Relaxed surfaces of Li4Ti5O12 (C2/c)

Miller indices refer to the conventional cell with roughly a = 8.3 Å, b = 8.3 Å, c = 13.2 Å, beta = 108.0°. A slab's termination, or an adsorbate's site, needn't be the most stable one. Unless it was free, the lattice is the bulk crystal's, which may come from another functional.

A (001) slab (16 Li, 48 O and 20 Ti atoms), relaxed in r2SCAN:
84
Lattice="8.3172 0 0 0 8.3546 0 0 0 27.2234" pbc="T T F"
Li 1.154 3.583 7.65
O 3.786 0.524 7.899
O 8.021 4.642 7.909
O 4.36 4.103 8.117
O 0.225 8.299 8.111
O 6.144 2.381 8.409
O 1.941 6.501 8.394
Ti 2.096 0.002 8.487
Ti 4.275 2.223 8.515
O 2.076 2.263 8.526
Ti 6.211 4.258 8.499
O 6.284 6.36 8.534
Ti 0.029 6.461 8.514
Li 7.342 1.132 9.301
Li 3.228 5.354 9.332
O 2.132 0.277 10.288
O 4.03 2.167 10.301
O 6.266 4.466 10.298
O 8.179 6.387 10.301
Ti 1.986 2.262 10.376
Ti 6.121 6.48 10.356
O 6.223 0.046 10.609
Li 4.09 0.206 10.65
O 0.122 2.258 10.642
O 2.074 4.213 10.598
O 4.269 6.45 10.646
Li 8.237 4.405 10.652
Li 5.189 3.277 11.5
Li 1.035 7.462 11.502
Ti 6.249 0.197 12.443
O 1.998 2.362 12.448
Ti 2.101 4.37 12.425
O 6.153 6.54 12.453
O 4.34 0.015 12.611
O 6.382 2.126 12.65
Ti 0.019 2.329 12.551
O 0.183 4.195 12.597
O 2.223 6.299 12.649
Ti 4.191 6.499 12.568
O 8.228 0.264 12.686
O 4.071 4.438 12.687
Li 3.131 1.189 13.617
Li 7.29 5.365 13.607
O 8.23 2.116 14.536
O 4.07 6.29 14.538
O 6.382 0.255 14.574
O 4.342 2.359 14.626
O 2.223 4.427 14.574
O 0.181 6.539 14.612
Ti 0.032 0.055 14.656
Ti 4.177 4.224 14.672
O 1.994 0.013 14.771
Ti 6.26 2.183 14.799
O 6.156 4.192 14.775
Ti 2.09 6.357 14.781
Li 1.03 3.277 15.723
Li 5.193 7.446 15.721
O 0.111 0.104 16.577
Li 4.079 2.149 16.571
O 6.233 2.34 16.626
O 4.281 4.296 16.582
Li 8.249 6.348 16.573
O 2.064 6.508 16.615
Ti 6.145 4.291 16.847
Ti 1.963 0.074 16.867
O 4.02 0.167 16.922
O 2.108 2.088 16.925
O 8.189 4.387 16.922
O 6.29 6.277 16.936
Li 7.386 1.199 17.891
Li 3.183 5.421 17.922
Ti 4.187 0.093 18.71
O 2.126 0.194 18.689
Ti 2.052 2.296 18.724
Ti 0.116 4.331 18.709
O 6.234 4.291 18.697
Ti 6.254 6.551 18.736
O 6.1 0.052 18.829
O 1.985 4.172 18.815
O 0.201 2.451 19.106
O 4.384 6.61 19.113
O 3.862 1.911 19.314
O 7.945 6.03 19.324
Li 5.313 2.971 19.573

A (001) slab (8 Li, 24 O and 10 Ti atoms), relaxed in r2SCAN with the first 14 atoms held:
42
Lattice="5.8944 0 0 -0.0265 5.8943 0 0 0 26.3076" pbc="T T F"
Li 1.323 0.056 11.524
Ti 4.25 4.533 12.438
Ti 4.246 1.599 12.517
O 5.649 3.065 12.458
O 3.003 0.098 12.634
O 3.055 3.061 12.592
O 5.619 0.099 12.696
Li 1.377 3.067 13.612
O 4.31 1.401 14.527
O 1.363 4.745 14.631
O 4.295 4.68 14.589
Ti 5.817 0.035 14.706
Ti 2.856 0.052 14.786
O 1.382 1.445 14.766
Li 4.238 3.078 7.75
O 2.444 3.039 7.92
O 0.198 0.084 8.141
O 2.694 0.093 8.346
Ti 1.431 1.492 8.516
O -0.006 3.033 8.496
Ti 1.411 4.571 8.523
Li 4.407 0.1 9.368
O 1.354 1.68 10.293
O 1.356 4.385 10.291
Ti 5.72 3.009 10.485
O 4.426 1.684 10.568
Li 2.79 3.03 10.635
O 4.419 4.394 10.554
Li 4.284 3.016 15.827
O 5.854 0.141 16.536
O 2.767 0.139 16.572
Li 1.334 4.427 16.64
Ti 1.322 1.51 16.888
O -0.005 2.959 16.937
O 2.684 2.961 16.938
Li 4.311 0.174 18.034
O 1.346 1.548 18.66
Ti 2.878 3.065 18.765
Ti 5.691 3.079 18.774
O 4.288 4.31 18.801
O 4.293 1.848 19.149
O 1.341 3.954 19.349

A (20-1) slab (24 Li, 72 O and 30 Ti atoms), relaxed in r2SCAN with the first 45 atoms held:
126
Lattice="8.3172 0 0 4.1586 12.5239 0 0 0 27.21" pbc="T T F"
Li 7.303 3.064 11.506
Li 3.185 7.239 11.484
Li 7.344 11.413 11.527
O 4.034 2.14 12.42
O 2.188 4.033 12.444
O 6.318 8.163 12.436
O 3.993 10.337 12.41
O 10.403 12.313 12.421
Ti 2.052 1.881 12.497
O 8.171 6.352 12.529
Ti 8.347 8.222 12.476
Ti 4.129 4.148 12.624
O 4.305 6.018 12.571
Ti 6.238 6.185 12.55
Ti 10.424 10.49 12.604
Li 4.159 12.447 12.55
O 2.073 0.057 12.679
O 8.483 2.033 12.69
O 6.157 4.207 12.665
O 10.288 8.338 12.656
O 8.442 10.231 12.68
Li 5.132 0.958 13.573
Li 9.29 5.132 13.616
Li 5.172 9.307 13.594
O 1.999 1.882 14.524
O 4.325 4.056 14.499
O 6.231 6.032 14.51
O 8.442 8.382 14.509
O 10.288 10.276 14.533
O 0.146 0.071 14.618
Ti 8.287 1.941 14.565
Li 4.159 6.166 14.639
Ti 10.424 8.123 14.585
Ti 6.238 12.428 14.639
O 6.347 2.056 14.744
Ti 6.211 4.209 14.692
Ti 8.347 10.391 14.713
O 8.171 12.261 14.66
O 8.192 3.95 14.768
O 10.403 6.3 14.768
O 3.993 8.276 14.779
O 6.318 10.45 14.753
Li 3.145 3.025 15.683
Li 7.344 7.2 15.662
Li 11.503 11.374 15.704
O 8.722 5.821 7.847
O 8.197 2.252 8.104
O 3.955 6.425 8.135
O 6.07 12.263 8.159
O 8.117 10.502 8.311
Li 4.082 12.213 8.291
Li 8.341 12.422 8.299
O 6.431 4.002 8.415
O 10.496 8.143 8.404
O 6.326 0.174 8.528
O 4.402 2.028 8.542
Ti 8.283 4.126 8.484
Ti 2.104 6.293 8.451
O 6.058 8.407 8.514
O 4.197 10.214 8.529
Ti 6.411 10.559 8.506
Li 1.676 1.6 8.591
Ti 6.32 2.118 8.57
O 2.066 4.096 8.609
Ti 4.056 8.299 8.559
Li 5.144 5.185 9.231
Li 9.295 9.378 9.261
O 8.465 4.176 10.327
O 2.054 6.098 10.302
Ti 6.35 8.142 10.325
O 4.302 0.1 10.44
O 6.185 1.94 10.411
Ti 4.12 1.98 10.363
Ti 2.103 4.199 10.422
O 4.262 8.343 10.373
O 6.139 10.281 10.421
O 12.317 12.254 10.449
Ti 10.337 12.362 10.372
Ti 4.226 10.471 10.54
O 2.201 2.093 10.558
O 4.071 3.991 10.609
Li 8.342 6.14 10.605
O 6.269 6.319 10.593
O 8.2 8.277 10.6
O 10.45 10.461 10.593
O 10.46 8.132 16.626
Ti 4.216 8.164 16.633
O 8.196 10.319 16.627
O 6.303 12.278 16.614
Li 8.32 12.464 16.565
Ti 6.232 1.875 16.71
O 8.199 2.088 16.653
O 6.354 3.987 16.656
Ti 8.257 4.117 16.791
O 2.029 4.16 16.771
O 8.451 5.977 16.787
Ti 10.348 6.252 16.769
O 4.012 6.351 16.791
O 6.119 8.331 16.799
O 4.253 10.28 16.807
Ti 6.375 10.457 16.833
O 4.286 1.922 16.882
O 10.316 12.511 16.858
Li 1.141 0.788 17.787
Li 5.331 4.968 18.023
Li 9.292 9.228 17.974
O 6.239 1.924 18.601
Ti 2.179 4.022 18.599
Ti 4.076 10.372 18.611
Ti 4.081 1.959 18.708
O 8.563 3.985 18.673
O 2.14 5.914 18.686
Ti 6.377 8.114 18.719
O 4.142 8.491 18.686
O 6.043 10.238 18.687
Ti 10.367 12.324 18.708
O 2.217 2.077 18.822
O 10.51 10.494 18.832
Li 8.344 6.186 18.885
O 8.09 8.09 18.917
O 4.019 3.832 19.041
O 12.243 12.328 19.004
Li 8.029 2.213 19.125
O 5.902 6.455 19.082
Li 3.911 6.662 19.141
O 4.51 0.259 19.329
